Relaxed structures from a DFT study of H at the Σ17 (410)[001] symmetric tilt grain boundary in fcc Cu

They can include metastable forms and reference structures, such as a clean host or a free molecule. Learned potentials proposed many of the starting structures, and made any amorphous part.

A slab (Cu162H), relaxed in r2SCAN with the first 27 atoms held:
163
Lattice="5.3635 -7.3714 0 5.3635 7.3714 0 0 0 35.94" pbc="T T F"
Cu 3.577 -2.036 16.774
Cu 7.152 -2.036 16.774
Cu 5.364 5.335 16.774
Cu 1.789 -0.191 17.088
Cu 5.364 -0.191 17.088
Cu 8.94 -0.191 17.088
Cu 5.364 -5.777 17.466
Cu 3.577 1.594 17.466
Cu 7.152 1.594 17.466
Cu 3.577 -4.198 18.611
Cu 7.152 -4.198 18.611
Cu 1.789 -2.352 18.621
Cu 5.364 -2.352 18.621
Cu 8.94 -2.352 18.621
Cu 3.577 -0.542 18.62
Cu 7.152 -0.542 18.62
Cu 5.364 3.173 18.611
Cu 5.364 6.829 18.62
Cu 5.364 -5.769 19.77
Cu 3.577 1.602 19.77
Cu 7.152 1.602 19.77
Cu 1.789 -0.186 20.148
Cu 5.364 -0.186 20.148
Cu 8.94 -0.186 20.148
Cu 3.577 -2.028 20.471
Cu 7.152 -2.028 20.471
Cu 5.364 5.343 20.471
Cu 5.374 -6.645 6.476
Cu 3.587 0.725 6.477
Cu 7.162 0.744 6.469
H 7.167 -3.116 6.654
Cu 1.8 2.425 6.834
Cu 5.365 2.411 6.865
Cu 8.96 2.413 6.864
Cu 5.393 -3.234 7.226
Cu 3.569 4.137 7.227
Cu 7.161 4.128 7.255
Cu 3.591 -1.517 7.622
Cu 7.163 -1.52 7.579
Cu 5.37 5.855 7.622
Cu 1.798 0.204 8.029
Cu 5.379 0.182 8.03
Cu 8.945 0.183 8.029
Cu 5.372 -5.402 8.54
Cu 3.589 1.969 8.54
Cu 7.163 1.979 8.531
Cu 3.604 -3.637 8.933
Cu 5.357 3.734 8.933
Cu 7.162 -3.658 9.003
Cu 1.8 -1.912 9.362
Cu 5.374 -1.918 9.376
Cu 8.951 -1.918 9.377
Cu 3.589 -0.201 9.81
Cu 7.163 -0.211 9.788
Cu 5.371 7.17 9.809
Cu 1.798 1.526 10.245
Cu 5.38 1.528 10.245
Cu 8.943 1.528 10.245
Cu 5.364 -4.104 10.682
Cu 3.595 3.267 10.682
Cu 7.162 3.276 10.664
Cu 3.582 -2.372 11.115
Cu 7.161 -2.364 11.118
Cu 5.378 5 11.114
Cu 1.797 -0.637 11.544
Cu 5.371 -0.636 11.55
Cu 8.948 -0.637 11.55
Cu 5.37 -6.271 11.988
Cu 3.584 1.101 11.989
Cu 7.158 1.095 11.983
Cu 3.578 -4.543 12.419
Cu 7.159 -4.541 12.422
Cu 5.375 2.828 12.418
Cu 5.369 -2.815 12.843
Cu 3.583 4.556 12.842
Cu 7.157 4.558 12.844
Cu 3.579 -1.08 13.274
Cu 7.157 -1.081 13.277
Cu 5.37 6.291 13.275
Cu 1.792 0.662 13.717
Cu 5.366 0.662 13.718
Cu 8.944 0.662 13.718
Cu 5.366 -4.961 14.172
Cu 3.581 2.41 14.172
Cu 7.155 2.409 14.166
Cu 3.579 -3.24 14.589
Cu 7.154 -3.241 14.592
Cu 5.366 4.131 14.59
Cu 1.791 -1.539 15.009
Cu 5.367 -1.539 15.007
Cu 8.942 -1.539 15.006
Cu 5.366 -7.165 15.418
Cu 3.578 0.206 15.418
Cu 7.153 0.208 15.415
Cu 1.789 2.018 15.878
Cu 5.366 2.018 15.879
Cu 8.94 2.018 15.879
Cu 5.364 -3.649 16.421
Cu 3.578 3.722 16.42
Cu 7.153 3.722 16.417
Cu 5.364 -3.642 20.821
Cu 3.577 3.73 20.821
Cu 7.152 3.73 20.822
Cu 1.789 2.025 21.355
Cu 5.365 2.025 21.356
Cu 8.94 2.025 21.355
Cu 5.365 -7.159 21.819
Cu 3.577 0.213 21.818
Cu 7.153 0.213 21.819
Cu 1.789 -1.532 22.236
Cu 5.365 -1.532 22.236
Cu 8.94 -1.532 22.236
Cu 3.577 -3.234 22.648
Cu 7.152 -3.234 22.647
Cu 5.364 4.138 22.648
Cu 5.365 -4.951 23.063
Cu 3.577 2.421 23.063
Cu 7.153 2.421 23.065
Cu 1.791 0.673 23.514
Cu 5.367 0.674 23.514
Cu 8.942 0.674 23.515
Cu 3.58 -1.072 23.967
Cu 7.155 -1.072 23.967
Cu 5.367 6.3 23.967
Cu 5.369 -2.804 24.403
Cu 3.58 4.567 24.403
Cu 7.156 4.567 24.403
Cu 3.582 -4.525 24.816
Cu 7.157 -4.525 24.815
Cu 5.369 2.846 24.816
Cu 5.37 -6.253 25.243
Cu 3.582 1.119 25.243
Cu 7.158 1.118 25.243
Cu 1.794 -0.624 25.692
Cu 5.37 -0.624 25.691
Cu 8.946 -0.624 25.691
Cu 3.582 -2.36 26.14
Cu 7.158 -2.36 26.141
Cu 5.37 5.011 26.14
Cu 5.371 -4.079 26.573
Cu 3.582 3.293 26.573
Cu 7.158 3.292 26.573
Cu 1.794 1.575 26.981
Cu 5.369 1.574 26.981
Cu 8.945 1.575 26.981
Cu 3.582 -0.177 27.397
Cu 7.157 -0.177 27.397
Cu 5.37 7.194 27.397
Cu 1.794 -1.97 27.903
Cu 5.369 -1.97 27.903
Cu 8.945 -1.97 27.903
Cu 3.582 -3.678 28.323
Cu 7.158 -3.678 28.323
Cu 5.37 3.693 28.323
Cu 5.369 -5.402 28.679
Cu 3.582 1.969 28.679
Cu 7.157 1.969 28.68
Cu 1.794 0.255 29.068
Cu 5.37 0.255 29.069
Cu 8.946 0.255 29.068
Cu 3.582 -1.431 29.456
Cu 7.157 -1.43 29.456
Cu 5.369 5.94 29.456

A slab (Cu162H), relaxed in r2SCAN with the first 27 atoms held:
163
Lattice="5.3635 -7.3714 0 5.3635 7.3714 0 0 0 35.94" pbc="T T F"
Cu 3.577 -2.036 16.774
Cu 7.152 -2.036 16.774
Cu 5.364 5.335 16.774
Cu 1.789 -0.191 17.088
Cu 5.364 -0.191 17.088
Cu 8.94 -0.191 17.088
Cu 5.364 -5.777 17.466
Cu 3.577 1.594 17.466
Cu 7.152 1.594 17.466
Cu 3.577 -4.198 18.611
Cu 7.152 -4.198 18.611
Cu 1.789 -2.352 18.621
Cu 5.364 -2.352 18.621
Cu 8.94 -2.352 18.621
Cu 3.577 -0.542 18.62
Cu 7.152 -0.542 18.62
Cu 5.364 3.173 18.611
Cu 5.364 6.829 18.62
Cu 5.364 -5.769 19.77
Cu 3.577 1.602 19.77
Cu 7.152 1.602 19.77
Cu 1.789 -0.186 20.148
Cu 5.364 -0.186 20.148
Cu 8.94 -0.186 20.148
Cu 3.577 -2.028 20.471
Cu 7.152 -2.028 20.471
Cu 5.364 5.343 20.471
Cu 5.374 -6.65 6.471
Cu 3.586 0.722 6.472
Cu 7.162 0.721 6.471
Cu 1.798 2.409 6.86
Cu 5.374 2.41 6.859
Cu 8.95 2.409 6.858
Cu 5.373 -3.242 7.254
Cu 3.585 4.129 7.255
Cu 7.162 4.129 7.254
Cu 3.587 -1.517 7.615
Cu 7.162 -1.516 7.617
Cu 5.374 5.854 7.616
Cu 1.798 0.189 8.03
Cu 5.374 0.189 8.031
Cu 8.949 0.189 8.03
Cu 5.373 -5.394 8.529
Cu 3.586 1.978 8.529
Cu 7.162 1.977 8.529
Cu 3.586 -3.641 8.945
Cu 7.161 -3.64 8.947
Cu 5.374 3.731 8.946
Cu 1.8 -1.916 9.365
Cu 5.374 -1.915 9.366
Cu 8.951 -1.916 9.366
Cu 3.586 -0.195 9.804
Cu 7.163 -0.195 9.806
Cu 5.375 7.177 9.804
Cu 1.798 1.535 10.243
Cu 5.373 1.534 10.244
Cu 8.95 1.533 10.244
Cu 5.373 -4.101 10.678
Cu 3.588 3.27 10.678
Cu 7.162 3.27 10.677
Cu 3.585 -2.369 11.109
Cu 7.161 -2.369 11.11
Cu 5.376 5.002 11.11
Cu 1.796 -0.635 11.543
Cu 5.372 -0.636 11.542
Cu 8.948 -0.636 11.543
Cu 5.37 -6.27 11.989
Cu 3.583 1.101 11.989
Cu 7.159 1.101 11.99
Cu 3.582 -4.539 12.421
Cu 7.158 -4.539 12.419
Cu 5.371 2.832 12.421
Cu 5.369 -2.812 12.841
Cu 3.582 4.559 12.841
Cu 7.158 4.559 12.842
Cu 3.58 -1.081 13.273
Cu 7.156 -1.081 13.273
Cu 5.369 6.291 13.274
Cu 1.791 0.663 13.715
Cu 5.368 0.662 13.716
Cu 8.943 0.663 13.716
Cu 5.368 -4.959 14.171
Cu 3.579 2.411 14.17
Cu 7.155 2.412 14.173
Cu 3.58 -3.24 14.591
Cu 7.155 -3.24 14.59
Cu 5.365 4.131 14.59
Cu 1.791 -1.538 15.008
Cu 5.367 -1.538 15.007
Cu 8.941 -1.538 15.007
Cu 5.366 -7.164 15.416
Cu 3.578 0.206 15.416
Cu 7.154 0.207 15.416
Cu 1.79 2.018 15.878
Cu 5.365 2.018 15.878
Cu 8.941 2.018 15.878
Cu 5.365 -3.649 16.42
Cu 3.577 3.723 16.42
Cu 7.153 3.723 16.419
Cu 5.365 -3.642 20.823
Cu 3.577 3.729 20.822
Cu 7.152 3.73 20.82
Cu 1.79 2.024 21.356
Cu 5.364 2.026 21.355
Cu 8.941 2.025 21.355
Cu 5.365 -7.158 21.821
Cu 3.577 0.213 21.82
Cu 7.153 0.212 21.82
Cu 1.789 -1.533 22.239
Cu 5.366 -1.532 22.235
Cu 8.94 -1.532 22.235
Cu 3.577 -3.233 22.646
Cu 7.153 -3.234 22.649
Cu 5.364 4.138 22.646
Cu 5.366 -4.951 23.065
Cu 3.577 2.42 23.065
Cu 7.154 2.421 23.063
Cu 1.791 0.673 23.516
Cu 5.369 0.673 23.514
Cu 8.94 0.673 23.514
Cu 3.581 -1.074 23.966
Cu 7.156 -1.077 23.974
Cu 5.366 6.298 23.967
Cu 5.371 -2.806 24.403
Cu 3.579 4.565 24.404
Cu 7.157 4.565 24.405
Cu 3.587 -4.525 24.815
Cu 7.158 -4.527 24.818
Cu 5.364 2.847 24.814
Cu 5.369 -6.256 25.242
Cu 3.583 1.116 25.242
Cu 7.158 1.12 25.245
Cu 1.795 -0.619 25.692
Cu 5.375 -0.625 25.691
Cu 8.941 -0.625 25.69
Cu 3.583 -2.362 26.135
Cu 5.371 5.01 26.135
Cu 7.159 -2.375 26.161
Cu 5.382 -4.083 26.586
Cu 3.572 3.289 26.586
Cu 7.158 3.289 26.568
Cu 1.794 1.59 26.994
Cu 5.372 1.577 26.978
Cu 8.944 1.577 26.978
Cu 3.585 -0.172 27.397
Cu 7.158 -0.19 27.406
Cu 5.368 7.2 27.396
Cu 1.794 -1.961 27.894
Cu 5.35 -1.962 27.882
Cu 8.967 -1.962 27.882
Cu 3.569 -3.675 28.312
Cu 5.382 3.697 28.312
Cu 7.158 -3.713 28.436
Cu 5.34 -5.42 28.693
Cu 3.612 1.952 28.692
Cu 7.158 1.965 28.68
Cu 5.397 0.245 29.067
Cu 8.919 0.245 29.067
Cu 1.795 0.268 29.068
Cu 7.16 -1.507 29.472
Cu 3.573 -1.418 29.451
Cu 5.377 5.953 29.451
H 7.136 -3.067 29.941

A slab (Cu161H), relaxed in r2SCAN with the first 27 atoms held:
162
Lattice="5.3635 -7.3714 0 5.3635 7.3714 0 0 0 35.94" pbc="T T F"
Cu 3.577 -2.036 16.774
Cu 7.152 -2.036 16.774
Cu 5.364 5.335 16.774
Cu 1.789 -0.191 17.088
Cu 5.364 -0.191 17.088
Cu 8.94 -0.191 17.088
Cu 5.364 -5.777 17.466
Cu 3.577 1.594 17.466
Cu 7.152 1.594 17.466
Cu 3.577 -4.198 18.611
Cu 7.152 -4.198 18.611
Cu 1.789 -2.352 18.621
Cu 5.364 -2.352 18.621
Cu 8.94 -2.352 18.621
Cu 3.577 -0.542 18.62
Cu 7.152 -0.542 18.62
Cu 5.364 3.173 18.611
Cu 5.364 6.829 18.62
Cu 5.364 -5.769 19.77
Cu 3.577 1.602 19.77
Cu 7.152 1.602 19.77
Cu 1.789 -0.186 20.148
Cu 5.364 -0.186 20.148
Cu 8.94 -0.186 20.148
Cu 3.577 -2.028 20.471
Cu 7.152 -2.028 20.471
Cu 5.364 5.343 20.471
H 5.383 -4.683 6.402
Cu 3.589 0.728 6.491
Cu 7.16 0.729 6.491
Cu 3.624 -4.953 6.85
Cu 1.762 2.42 6.85
Cu 5.374 2.414 6.871
Cu 5.374 -3.221 7.245
Cu 3.581 4.127 7.27
Cu 7.167 4.128 7.268
Cu 3.575 -1.502 7.632
Cu 7.175 -1.501 7.633
Cu 5.374 5.827 7.679
Cu 1.773 0.191 8.039
Cu 5.374 0.188 8.045
Cu 8.975 0.192 8.041
Cu 5.374 -5.446 8.497
Cu 3.556 1.976 8.517
Cu 7.192 1.977 8.517
Cu 3.588 -3.637 8.961
Cu 7.16 -3.638 8.964
Cu 5.374 3.71 8.962
Cu 1.802 -1.918 9.376
Cu 5.375 -1.921 9.357
Cu 8.947 -1.918 9.376
Cu 3.586 -0.193 9.819
Cu 7.162 -0.193 9.82
Cu 5.374 7.176 9.795
Cu 1.789 1.536 10.238
Cu 5.374 1.531 10.229
Cu 8.958 1.536 10.238
Cu 5.373 -4.101 10.665
Cu 3.585 3.265 10.682
Cu 7.163 3.265 10.682
Cu 3.584 -2.366 11.117
Cu 7.162 -2.364 11.117
Cu 5.374 5.002 11.116
Cu 1.791 -0.634 11.547
Cu 5.371 -0.638 11.544
Cu 8.953 -0.634 11.548
Cu 5.371 -6.272 11.99
Cu 3.579 1.103 11.985
Cu 7.161 1.103 11.986
Cu 3.588 -4.541 12.418
Cu 7.153 -4.54 12.418
Cu 5.369 2.828 12.419
Cu 5.369 -2.814 12.837
Cu 3.581 4.558 12.844
Cu 7.158 4.557 12.843
Cu 3.578 -1.079 13.279
Cu 7.158 -1.079 13.278
Cu 5.368 6.289 13.28
Cu 1.792 0.663 13.718
Cu 5.368 0.662 13.709
Cu 8.943 0.664 13.719
Cu 5.367 -4.961 14.173
Cu 3.577 2.411 14.171
Cu 7.157 2.412 14.171
Cu 3.58 -3.241 14.59
Cu 7.152 -3.241 14.589
Cu 5.366 4.128 14.59
Cu 1.791 -1.54 15.009
Cu 5.366 -1.539 15.004
Cu 8.941 -1.539 15.009
Cu 5.365 -7.164 15.418
Cu 3.579 0.207 15.418
Cu 7.152 0.207 15.418
Cu 1.79 2.018 15.881
Cu 5.365 2.014 15.874
Cu 8.941 2.019 15.881
Cu 5.366 -3.648 16.421
Cu 3.578 3.723 16.419
Cu 7.152 3.723 16.419
Cu 5.365 -3.642 20.82
Cu 3.576 3.729 20.82
Cu 7.152 3.73 20.819
Cu 1.789 2.025 21.355
Cu 5.365 2.025 21.354
Cu 8.941 2.025 21.355
Cu 5.365 -7.158 21.818
Cu 3.577 0.213 21.819
Cu 7.152 0.213 21.819
Cu 1.789 -1.533 22.235
Cu 5.365 -1.532 22.236
Cu 8.94 -1.533 22.235
Cu 3.577 -3.234 22.648
Cu 7.152 -3.234 22.648
Cu 5.364 4.137 22.648
Cu 5.365 -4.951 23.063
Cu 3.578 2.421 23.063
Cu 7.153 2.421 23.063
Cu 1.791 0.673 23.514
Cu 5.367 0.673 23.514
Cu 8.942 0.673 23.513
Cu 3.58 -1.072 23.967
Cu 7.155 -1.072 23.967
Cu 5.367 6.299 23.966
Cu 5.369 -2.804 24.403
Cu 3.581 4.567 24.403
Cu 7.157 4.567 24.403
Cu 3.582 -4.525 24.815
Cu 7.158 -4.525 24.815
Cu 5.37 2.846 24.816
Cu 5.37 -6.253 25.243
Cu 3.582 1.119 25.242
Cu 7.158 1.119 25.242
Cu 1.794 -0.624 25.691
Cu 5.37 -0.624 25.691
Cu 8.946 -0.624 25.691
Cu 3.583 -2.361 26.14
Cu 7.158 -2.361 26.14
Cu 5.37 5.011 26.14
Cu 5.371 -4.079 26.573
Cu 3.583 3.292 26.573
Cu 7.158 3.292 26.573
Cu 1.794 1.574 26.98
Cu 5.37 1.574 26.98
Cu 8.946 1.574 26.98
Cu 3.582 -0.177 27.396
Cu 7.158 -0.177 27.396
Cu 5.37 7.194 27.397
Cu 1.793 -1.97 27.903
Cu 5.37 -1.97 27.902
Cu 8.946 -1.97 27.903
Cu 3.582 -3.679 28.322
Cu 7.158 -3.679 28.322
Cu 5.37 3.693 28.322
Cu 5.37 -5.403 28.679
Cu 3.581 1.968 28.678
Cu 7.157 1.968 28.678
Cu 1.794 0.255 29.067
Cu 5.37 0.254 29.066
Cu 8.946 0.255 29.067
Cu 3.582 -1.431 29.454
Cu 7.158 -1.431 29.455
Cu 5.369 5.94 29.456

A slab (Cu161), relaxed in r2SCAN with the first 27 atoms held:
161
Lattice="5.3635 -7.3714 0 5.3635 7.3714 0 0 0 35.94" pbc="T T F"
Cu 3.577 -2.036 16.774
Cu 7.152 -2.036 16.774
Cu 5.364 5.335 16.774
Cu 1.789 -0.192 17.088
Cu 5.364 -0.192 17.088
Cu 8.94 -0.192 17.088
Cu 5.364 -5.778 17.466
Cu 3.577 1.594 17.466
Cu 7.152 1.594 17.466
Cu 3.577 -4.199 18.61
Cu 7.152 -4.199 18.61
Cu 1.789 -2.353 18.621
Cu 5.364 -2.353 18.621
Cu 8.94 -2.353 18.621
Cu 3.577 -0.543 18.62
Cu 7.152 -0.543 18.62
Cu 5.364 3.173 18.61
Cu 5.364 6.829 18.62
Cu 5.364 -5.77 19.77
Cu 3.577 1.602 19.77
Cu 7.152 1.602 19.77
Cu 1.789 -0.186 20.148
Cu 5.364 -0.186 20.148
Cu 8.94 -0.186 20.148
Cu 3.577 -2.029 20.471
Cu 7.152 -2.029 20.471
Cu 5.364 5.343 20.471
Cu 3.601 0.723 6.493
Cu 7.144 0.723 6.493
Cu 1.814 2.43 6.882
Cu 5.373 2.417 6.87
Cu 8.932 2.429 6.882
Cu 5.373 -3.235 7.274
Cu 3.592 4.139 7.267
Cu 7.153 4.139 7.266
Cu 3.573 -1.503 7.628
Cu 7.172 -1.503 7.629
Cu 5.373 5.841 7.674
Cu 1.766 0.207 8.024
Cu 8.979 0.207 8.026
Cu 5.372 0.19 8.052
Cu 5.372 -5.43 8.466
Cu 3.578 1.976 8.534
Cu 7.167 1.976 8.534
Cu 3.595 -3.64 8.948
Cu 7.15 -3.64 8.948
Cu 5.373 3.719 8.962
Cu 1.803 -1.91 9.37
Cu 5.373 -1.907 9.377
Cu 8.946 -1.91 9.369
Cu 3.581 -0.189 9.814
Cu 7.165 -0.189 9.814
Cu 5.373 7.186 9.789
Cu 1.787 1.537 10.24
Cu 5.373 1.536 10.246
Cu 8.959 1.537 10.241
Cu 5.374 -4.103 10.674
Cu 3.58 3.272 10.677
Cu 7.167 3.272 10.678
Cu 3.585 -2.367 11.109
Cu 7.161 -2.366 11.109
Cu 5.373 5.006 11.113
Cu 1.791 -0.633 11.544
Cu 8.952 -0.633 11.545
Cu 5.372 -0.63 11.55
Cu 5.37 -6.272 11.986
Cu 3.579 1.105 11.99
Cu 7.162 1.105 11.989
Cu 3.586 -4.538 12.421
Cu 7.155 -4.537 12.421
Cu 5.37 2.834 12.419
Cu 5.369 -2.809 12.841
Cu 3.58 4.56 12.842
Cu 7.158 4.56 12.842
Cu 3.578 -1.078 13.274
Cu 7.157 -1.079 13.273
Cu 5.368 6.291 13.278
Cu 1.791 0.664 13.717
Cu 5.367 0.666 13.718
Cu 8.944 0.664 13.717
Cu 5.367 -4.96 14.169
Cu 3.578 2.413 14.17
Cu 7.156 2.413 14.171
Cu 3.579 -3.239 14.591
Cu 7.153 -3.24 14.591
Cu 5.366 4.13 14.59
Cu 1.791 -1.538 15.008
Cu 5.366 -1.537 15.007
Cu 8.941 -1.538 15.008
Cu 5.366 -7.165 15.418
Cu 3.578 0.207 15.417
Cu 7.153 0.208 15.417
Cu 1.79 2.019 15.88
Cu 5.366 2.018 15.879
Cu 8.941 2.018 15.88
Cu 5.366 -3.649 16.418
Cu 3.578 3.723 16.42
Cu 7.153 3.723 16.42
Cu 5.365 -3.642 20.82
Cu 3.576 3.729 20.82
Cu 7.152 3.729 20.82
Cu 1.79 2.024 21.355
Cu 5.365 2.024 21.356
Cu 8.941 2.024 21.355
Cu 5.365 -7.16 21.818
Cu 3.577 0.212 21.82
Cu 7.153 0.212 21.82
Cu 1.79 -1.533 22.235
Cu 5.365 -1.533 22.236
Cu 8.941 -1.533 22.235
Cu 3.577 -3.235 22.648
Cu 7.153 -3.235 22.648
Cu 5.365 4.136 22.647
Cu 5.366 -4.952 23.063
Cu 3.578 2.42 23.063
Cu 7.154 2.419 23.063
Cu 1.791 0.671 23.514
Cu 5.367 0.672 23.514
Cu 8.943 0.671 23.514
Cu 3.58 -1.074 23.967
Cu 7.157 -1.074 23.967
Cu 5.368 6.297 23.966
Cu 5.369 -2.806 24.403
Cu 3.582 4.565 24.403
Cu 7.157 4.565 24.403
Cu 3.583 -4.527 24.815
Cu 7.158 -4.528 24.815
Cu 5.371 2.844 24.815
Cu 5.371 -6.256 25.243
Cu 3.583 1.116 25.242
Cu 7.159 1.116 25.242
Cu 1.795 -0.627 25.691
Cu 5.371 -0.627 25.691
Cu 8.947 -0.627 25.692
Cu 3.584 -2.363 26.14
Cu 7.16 -2.363 26.14
Cu 5.371 5.008 26.14
Cu 5.372 -4.082 26.572
Cu 3.584 3.289 26.572
Cu 7.16 3.29 26.572
Cu 1.795 1.571 26.98
Cu 5.371 1.572 26.98
Cu 8.947 1.571 26.98
Cu 3.583 -0.18 27.396
Cu 7.159 -0.18 27.396
Cu 5.371 7.191 27.397
Cu 1.795 -1.973 27.903
Cu 5.371 -1.973 27.902
Cu 8.947 -1.974 27.903
Cu 3.584 -3.682 28.322
Cu 7.159 -3.682 28.322
Cu 5.371 3.69 28.322
Cu 5.371 -5.406 28.678
Cu 3.583 1.965 28.678
Cu 7.159 1.965 28.677
Cu 1.796 0.252 29.067
Cu 5.372 0.251 29.066
Cu 8.947 0.251 29.067
Cu 3.583 -1.434 29.454
Cu 7.159 -1.435 29.455
Cu 5.371 5.937 29.456

A slab (Cu162H), relaxed in r2SCAN with the first 27 atoms held:
163
Lattice="5.3635 -7.3714 0 5.3635 7.3714 0 0 0 35.94" pbc="T T F"
Cu 3.577 -2.036 16.774
Cu 7.152 -2.036 16.774
Cu 5.364 5.335 16.774
Cu 1.789 -0.191 17.088
Cu 5.364 -0.191 17.088
Cu 8.94 -0.191 17.088
Cu 5.364 -5.777 17.466
Cu 3.577 1.594 17.466
Cu 7.152 1.594 17.466
Cu 3.577 -4.198 18.611
Cu 7.152 -4.198 18.611
Cu 1.789 -2.352 18.621
Cu 5.364 -2.352 18.621
Cu 8.94 -2.352 18.621
Cu 3.577 -0.542 18.62
Cu 7.152 -0.542 18.62
Cu 5.364 3.173 18.611
Cu 5.364 6.829 18.62
Cu 5.364 -5.769 19.77
Cu 3.577 1.602 19.77
Cu 7.152 1.602 19.77
Cu 1.789 -0.186 20.148
Cu 5.364 -0.186 20.148
Cu 8.94 -0.186 20.148
Cu 3.577 -2.028 20.471
Cu 7.152 -2.028 20.471
Cu 5.364 5.343 20.471
H 1.807 1.02 5.904
Cu 5.454 -6.64 6.452
Cu 3.514 0.734 6.453
Cu 7.164 0.724 6.474
Cu 1.801 2.449 6.822
Cu 5.363 2.398 6.866
Cu 8.967 2.397 6.866
Cu 5.366 -3.236 7.263
Cu 3.598 4.135 7.263
Cu 7.164 4.11 7.261
Cu 3.58 -1.528 7.63
Cu 7.164 -1.517 7.61
Cu 5.384 5.844 7.631
Cu 5.345 0.183 7.996
Cu 8.983 0.184 7.995
Cu 1.801 0.185 8.091
Cu 5.369 -5.386 8.547
Cu 3.595 1.985 8.549
Cu 7.163 1.967 8.529
Cu 7.164 -3.65 8.929
Cu 3.585 -3.646 8.955
Cu 5.378 3.726 8.955
Cu 1.8 -1.925 9.375
Cu 5.379 -1.914 9.369
Cu 8.948 -1.913 9.37
Cu 3.594 -0.193 9.804
Cu 7.163 -0.196 9.784
Cu 5.369 7.179 9.803
Cu 1.799 1.543 10.243
Cu 5.382 1.529 10.248
Cu 8.943 1.529 10.248
Cu 5.372 -4.095 10.687
Cu 3.59 3.277 10.688
Cu 7.163 3.267 10.681
Cu 3.586 -2.367 11.114
Cu 7.161 -2.373 11.104
Cu 5.375 5.005 11.113
Cu 1.797 -0.632 11.546
Cu 5.375 -0.636 11.539
Cu 8.947 -0.635 11.539
Cu 5.371 -6.27 11.987
Cu 3.584 1.102 11.987
Cu 7.159 1.097 11.991
Cu 3.582 -4.539 12.423
Cu 7.159 -4.54 12.419
Cu 5.373 2.832 12.423
Cu 5.369 -2.811 12.848
Cu 3.583 4.562 12.848
Cu 7.157 4.56 12.844
Cu 3.582 -1.079 13.274
Cu 7.157 -1.082 13.265
Cu 5.367 6.293 13.274
Cu 1.792 0.664 13.719
Cu 5.367 0.663 13.716
Cu 8.944 0.663 13.716
Cu 5.368 -4.96 14.171
Cu 3.58 2.411 14.17
Cu 7.156 2.411 14.173
Cu 3.578 -3.24 14.592
Cu 7.154 -3.24 14.589
Cu 5.368 4.131 14.592
Cu 1.791 -1.537 15.007
Cu 5.368 -1.536 15.009
Cu 8.941 -1.537 15.009
Cu 5.366 -7.164 15.418
Cu 3.578 0.207 15.418
Cu 7.154 0.205 15.414
Cu 1.79 2.019 15.881
Cu 5.365 2.017 15.878
Cu 8.941 2.018 15.879
Cu 5.365 -3.649 16.419
Cu 3.578 3.723 16.418
Cu 7.153 3.723 16.422
Cu 5.365 -3.642 20.821
Cu 3.576 3.73 20.822
Cu 7.152 3.73 20.82
Cu 1.789 2.025 21.356
Cu 5.364 2.025 21.355
Cu 8.941 2.026 21.355
Cu 5.365 -7.158 21.819
Cu 3.577 0.213 21.819
Cu 7.153 0.214 21.819
Cu 1.789 -1.532 22.236
Cu 5.365 -1.532 22.236
Cu 8.94 -1.532 22.236
Cu 3.576 -3.233 22.648
Cu 7.152 -3.233 22.648
Cu 5.365 4.138 22.648
Cu 5.365 -4.95 23.064
Cu 3.577 2.421 23.063
Cu 7.153 2.421 23.062
Cu 1.791 0.673 23.514
Cu 5.367 0.674 23.514
Cu 8.942 0.674 23.514
Cu 3.579 -1.072 23.968
Cu 7.155 -1.072 23.966
Cu 5.368 6.3 23.967
Cu 5.368 -2.804 24.403
Cu 3.581 4.567 24.403
Cu 7.157 4.567 24.403
Cu 3.582 -4.525 24.815
Cu 7.158 -4.525 24.816
Cu 5.37 2.846 24.815
Cu 5.37 -6.253 25.243
Cu 3.582 1.119 25.242
Cu 7.158 1.119 25.242
Cu 1.795 -0.625 25.691
Cu 5.371 -0.624 25.691
Cu 8.946 -0.624 25.691
Cu 3.582 -2.361 26.14
Cu 7.159 -2.36 26.14
Cu 5.371 5.011 26.14
Cu 5.37 -4.079 26.573
Cu 3.583 3.292 26.573
Cu 7.159 3.292 26.573
Cu 1.794 1.574 26.98
Cu 5.37 1.575 26.98
Cu 8.945 1.574 26.98
Cu 3.582 -0.177 27.396
Cu 7.158 -0.177 27.396
Cu 5.37 7.194 27.397
Cu 1.794 -1.97 27.903
Cu 5.37 -1.97 27.902
Cu 8.946 -1.97 27.902
Cu 3.582 -3.679 28.323
Cu 7.158 -3.679 28.322
Cu 5.37 3.693 28.322
Cu 5.37 -5.403 28.678
Cu 3.581 1.968 28.678
Cu 7.157 1.968 28.678
Cu 1.794 0.255 29.067
Cu 5.37 0.255 29.066
Cu 8.946 0.255 29.067
Cu 3.581 -1.431 29.454
Cu 7.158 -1.431 29.454
Cu 5.37 5.94 29.456
